Relaxed structures from a DFT study of a regular Si-O bond near the interface of amorphous La2O3 on amorphous SiO2

They can include metastable forms and reference structures, such as a clean host or a free molecule. Learned potentials proposed many of the starting structures, and made any amorphous part.

A reaction's end (HLa36O124Si35, net moment 1 μB), relaxed in HSE06:
196
Lattice="11 0 0 0 11 0 0 0 26.0342" pbc="T T T"
Si 1.347 3.877 0.074
La 4.892 10.427 0.101
O 5.682 8.096 0.265
O 0.966 8.167 0.322
La 1.323 0.864 0.472
O 7.4 10.803 0.599
O 9.964 0.404 0.837
La 8.7 2.999 0.777
O 0.095 3.25 0.879
O 2.708 3.344 0.853
La 10.315 6.449 0.904
O 3.005 10.473 1.105
La 2.798 6.989 1.388
O 6.098 3.281 1.551
O 8.787 4.95 2.197
O 9.488 8.216 2.54
La 7.249 8.979 2.493
O 5.371 10.564 2.455
O 0.9 6.114 2.584
La 6.475 5.314 2.808
O 1.291 0.928 2.938
O 8.592 2.041 2.85
O 4.105 5.693 2.925
La 10.059 0.054 3.296
La 2.727 3.809 3.339
La 6.342 1.533 3.414
O 2.765 8.274 3.372
La 3.103 10.583 3.476
O 6.375 7.483 4.03
O 4.094 2.233 4.107
La 9.605 3.881 4.219
La 0.163 7.547 4.203
O 7.933 10.228 4.359
O 6.975 4.088 4.571
O 0.373 9.806 4.833
O 0.985 3.641 4.87
La 3.995 7.105 4.945
O 10.102 1.631 5.049
O 3.557 4.893 5.603
O 10.002 5.769 5.628
O 6.36 1.442 5.728
La 1.224 1.513 5.783
O 2.994 10.727 5.978
O 1.783 7.322 6.058
La 7.34 8.538 6.083
La 5.329 3.462 6.167
La 8.459 0.972 6.492
La 1.415 5.108 6.753
O 5.192 8.174 6.853
La 1.329 9.418 7.01
O 8.709 3.075 7.577
O 7.319 10.29 7.636
O 1.436 2.757 7.737
La 8.779 5.576 7.74
La 4.821 10.55 7.698
O 10.547 10.975 7.658
O 8.736 7.865 7.797
O 6.256 4.933 8.058
O 4.98 2.022 8.268
O 10.892 5.24 8.598
O 2.772 9.931 8.665
O 2.894 5.403 8.831
La 4.823 6.782 9.03
La 9.273 9.732 9.14
La 6.989 2.949 9.243
La 10.525 2.87 9.224
La 3.134 2.948 9.362
O 5.149 9.142 9.804
O 8.871 1.354 10.012
O 8.566 4.491 10.128
La 1.164 6.1 10.424
O 0.03 8.468 10.476
O 1.144 3.687 10.728
O 2.644 1.231 10.906
La 2.905 9.837 10.873
O 6.131 6.569 11.085
O 3.194 7.268 11.106
O 8.476 9.811 11.396
O 6.506 2.391 11.548
O 4.158 3.801 11.504
La 6.373 8.839 11.667
La 8.022 5.338 12.104
La 8.517 1.138 12.188
Si 5.373 3.165 12.39
O 4.874 10.537 12.428
La 1.993 2.597 12.557
O 10.67 6.249 12.632
La 10.269 8.734 12.616
La 4.248 6.087 12.75
O 0.014 1.469 12.98
O 1.552 9.689 13.024
O 8.824 3.361 13.224
O 5.996 4.438 13.156
O 1.957 5.058 13.19
O 8.192 7.593 13.348
O 4.601 2.083 13.377
Si 4.743 0.48 13.705
Si 0.576 5.613 13.816
O 5.699 7.676 13.849
O 9.508 10.691 13.961
Si 10.599 0.781 14.398
O 3.333 0.184 14.453
Si 2.044 10.182 14.464
O 6.089 0.348 14.632
O 10.762 4.466 14.641
Si 7.138 7.739 14.58
Si 9.457 3.481 14.692
O 0.941 6.808 14.912
O 0.87 0.083 15.167
O 9.948 2.032 15.262
O 2.499 8.871 15.322
O 3.51 6.318 15.409
O 7.339 9.152 15.374
O 8.301 4.101 15.671
O 7.445 6.586 15.687
Si 2.224 7.343 15.729
Si 6.727 10.54 15.894
H 5.075 8.105 16.108
O 5.668 4.769 16.174
Si 7.268 5.138 16.357
O 7.863 0.411 16.65
Si 4.242 5.391 16.587
O 3.143 4.254 16.935
O 5.516 10.311 16.944
O 2.096 7.332 17.344
O 0.997 2.872 17.742
O 4.458 6.355 17.867
Si 8.316 1.151 18.008
O 7.63 5.157 17.951
O 9.921 1.33 18.127
O 7.601 2.593 18.17
Si 2.409 3.517 18.174
Si 3.342 7.418 18.391
O 3.946 8.892 18.489
Si 5.209 9.879 18.461
O 3.427 2.357 18.636
Si 10.779 2.548 18.763
O 9.792 3.831 18.902
Si 8.172 3.941 18.876
O 6.528 9.144 19.091
O 4.831 0.204 19.306
O 7.86 0.336 19.312
O 2.002 4.542 19.369
Si 3.772 1.3 19.804
O 2.867 6.951 19.835
Si 7.618 9.924 20.012
O 0.384 2.182 20.23
O 9.062 9.223 20.242
O 2.431 0.539 20.285
O 7.664 4.055 20.405
Si 2.52 5.54 20.529
O 4.402 2.174 21.013
Si 1.111 1.018 21.102
O 3.846 4.83 21.103
O 0.343 8.224 21.206
O 0.05 10.818 21.19
Si 10.268 9.421 21.329
O 6.864 10.18 21.408
O 1.491 5.944 21.723
Si 4.408 3.54 21.872
Si 7.472 3.823 21.987
Si 1.351 7.494 22.246
O 2.873 8.101 22.234
O 5.895 3.874 22.348
O 1.653 1.551 22.532
O 8.021 2.374 22.5
O 8.16 5.011 22.817
O 9.557 9.411 22.766
Si 6.316 10.103 22.89
O 4.765 9.696 23.062
O 3.528 3.327 23.215
Si 3.879 8.386 23.444
O 6.389 0.553 23.598
O 0.846 7.777 23.749
O 7.174 9.029 23.732
Si 2.474 2.188 23.783
O 4.902 7.204 23.815
Si 7.555 1.664 23.895
Si 8.753 8.709 23.948
O 8.996 7.135 24.024
Si 8.307 5.683 24.28
O 8.791 0.875 24.605
O 1.373 2.98 24.687
O 3.375 1.329 24.808
O 3.054 8.703 24.815
O 0.958 10.336 24.77
O 6.971 2.719 24.931
O 6.864 5.973 24.992
Si 1.35 8.825 24.95
O 9.198 4.904 25.326
Si 5.514 6.832 25.297
O 9.174 9.318 25.378
La 4.855 3.491 25.743
O 1.349 5.451 25.943
Si 8.829 10.832 25.898
O 4.535 5.768 26.006

A reaction's end (HLa36O124Si35, net moment 1 μB), relaxed in HSE06:
196
Lattice="11 0 0 0 11 0 0 0 26.0342" pbc="T T T"
Si 1.353 3.857 0.077
La 4.888 10.437 0.09
O 0.985 8.141 0.253
O 5.662 8.107 0.264
La 1.309 0.833 0.449
O 7.401 10.771 0.601
La 8.696 2.989 0.799
O 9.965 0.371 0.863
O 0.098 3.196 0.85
O 2.709 3.331 0.872
La 10.315 6.463 0.909
O 2.994 10.444 1.092
La 2.794 7.01 1.389
O 6.101 3.295 1.572
O 8.791 4.947 2.225
O 9.476 8.234 2.547
La 7.229 8.998 2.511
O 5.358 10.599 2.456
O 0.896 6.144 2.591
La 6.469 5.325 2.823
O 1.272 0.911 2.924
O 8.578 2.039 2.873
O 4.097 5.705 2.931
La 10.048 0.062 3.318
La 2.704 3.833 3.348
La 6.324 1.546 3.449
O 2.753 8.291 3.381
La 3.087 10.6 3.473
O 6.354 7.494 4.049
O 4.08 2.27 4.125
La 9.575 3.887 4.246
La 0.134 7.555 4.22
O 7.899 10.244 4.374
O 6.958 4.088 4.588
O 0.96 3.656 4.886
O 0.335 9.804 4.864
La 3.967 7.12 4.951
O 10.086 1.64 5.078
O 3.515 4.912 5.612
O 9.97 5.791 5.639
O 6.309 1.443 5.778
La 1.201 1.548 5.823
O 2.958 10.767 5.97
O 1.753 7.345 6.088
La 7.304 8.563 6.105
La 5.285 3.484 6.178
La 8.438 0.992 6.526
La 1.371 5.13 6.778
O 5.143 8.207 6.858
La 1.3 9.448 7.027
O 8.663 3.093 7.599
O 7.277 10.313 7.644
La 8.721 5.589 7.737
La 4.793 10.62 7.676
O 10.478 10.94 7.688
O 1.345 2.782 7.787
O 8.661 7.875 7.849
O 6.214 4.97 8.057
O 4.892 2.067 8.28
O 10.833 5.287 8.611
O 2.75 10.039 8.669
O 2.857 5.425 8.832
La 4.769 6.85 9.004
La 6.913 2.974 9.249
La 9.203 9.748 9.181
La 10.437 2.928 9.319
La 3.047 2.977 9.402
O 5.147 9.187 9.816
O 8.727 1.374 10.022
O 8.515 4.488 10.135
La 1.103 6.186 10.407
O 10.999 8.565 10.516
O 1.088 3.785 10.747
La 2.863 9.907 10.88
O 2.527 1.301 10.987
O 3.138 7.361 11.021
O 6.054 6.6 11.099
O 8.405 9.829 11.477
O 6.374 2.413 11.552
O 4.024 3.797 11.593
La 6.306 8.86 11.7
La 7.938 5.375 12.105
La 8.36 1.163 12.196
Si 5.269 3.168 12.449
O 4.862 10.598 12.41
La 1.868 2.704 12.599
O 10.581 6.313 12.553
O 10.712 1.703 12.725
La 4.165 6.099 12.661
La 10.246 8.785 12.669
O 1.922 5.257 13.124
O 1.586 9.785 13.062
O 5.908 4.457 13.165
O 8.653 3.471 13.28
O 8.132 7.552 13.419
O 4.533 2.065 13.461
Si 4.77 0.461 13.747
Si 0.52 5.746 13.746
O 5.628 7.694 14.02
O 9.68 10.741 13.986
Si 10.592 1.026 14.207
O 10.822 4.48 14.488
Si 1.983 10.431 14.473
O 6.194 0.354 14.571
O 3.521 10.935 14.63
O 1.127 0.805 14.725
Si 9.454 3.598 14.657
Si 7.115 7.744 14.667
O 0.73 6.972 14.848
H 4.76 6.716 15.055
O 9.908 2.136 15.19
O 4.158 5.941 15.231
O 7.41 9.175 15.393
Si 1.957 7.786 15.578
O 1.607 9.377 15.66
O 8.524 4.298 15.773
O 7.3 6.62 15.836
Si 6.793 10.575 15.88
O 5.951 4.469 16.521
Si 7.424 5.175 16.536
O 7.899 0.481 16.635
Si 4.504 5.16 16.621
O 3.28 4.143 16.895
O 5.571 10.318 16.901
O 2.221 7.31 17.116
O 1.08 2.806 17.679
O 4.562 6.29 17.778
Si 8.381 1.192 18
O 9.992 1.312 18.112
Si 2.499 3.428 18.12
O 7.892 5.266 18.094
O 7.74 2.667 18.185
Si 3.417 7.353 18.217
O 4.045 8.817 18.356
Si 5.276 9.84 18.408
O 3.474 2.243 18.605
Si 10.893 2.501 18.743
Si 8.35 3.97 18.948
O 9.96 3.808 18.96
O 6.611 9.138 19.04
O 4.882 0.125 19.306
O 7.892 0.366 19.288
O 2.09 4.464 19.303
O 2.882 6.899 19.655
Si 3.833 1.23 19.804
Si 7.673 9.941 19.975
O 0.519 2.12 20.192
O 9.122 9.252 20.203
O 2.52 0.451 20.331
Si 2.581 5.517 20.425
O 7.812 4.045 20.461
O 4.452 2.158 20.982
O 3.901 4.825 21.048
Si 1.194 0.968 21.112
O 0.393 8.214 21.144
O 0.101 10.802 21.22
Si 10.316 9.404 21.308
O 6.923 10.177 21.377
O 1.546 5.932 21.613
Si 4.449 3.533 21.831
Si 7.526 3.813 22.021
Si 1.408 7.47 22.167
O 2.939 8.057 22.16
O 5.936 3.865 22.308
O 1.709 1.53 22.538
O 8.059 2.367 22.544
O 9.597 9.345 22.74
O 8.174 5.008 22.87
Si 6.361 10.081 22.854
O 4.808 9.672 22.994
O 3.571 3.323 23.179
Si 3.918 8.371 23.389
O 6.425 0.519 23.587
O 0.904 7.751 23.673
O 7.209 8.998 23.696
Si 2.525 2.192 23.775
O 4.932 7.194 23.804
Si 7.565 1.645 23.919
Si 8.784 8.687 23.939
O 9.031 7.117 24.08
Si 8.313 5.679 24.328
O 8.807 0.877 24.638
O 1.422 2.988 24.674
O 3.079 8.717 24.744
O 0.966 10.317 24.728
O 3.421 1.34 24.812
Si 1.376 8.806 24.884
O 6.952 2.687 24.953
O 6.871 5.98 25.035
Si 5.509 6.837 25.302
O 9.193 4.89 25.374
O 9.193 9.316 25.362
La 4.851 3.496 25.766
Si 8.834 10.812 25.912
O 1.339 5.432 25.973
O 4.52 5.777 26.002
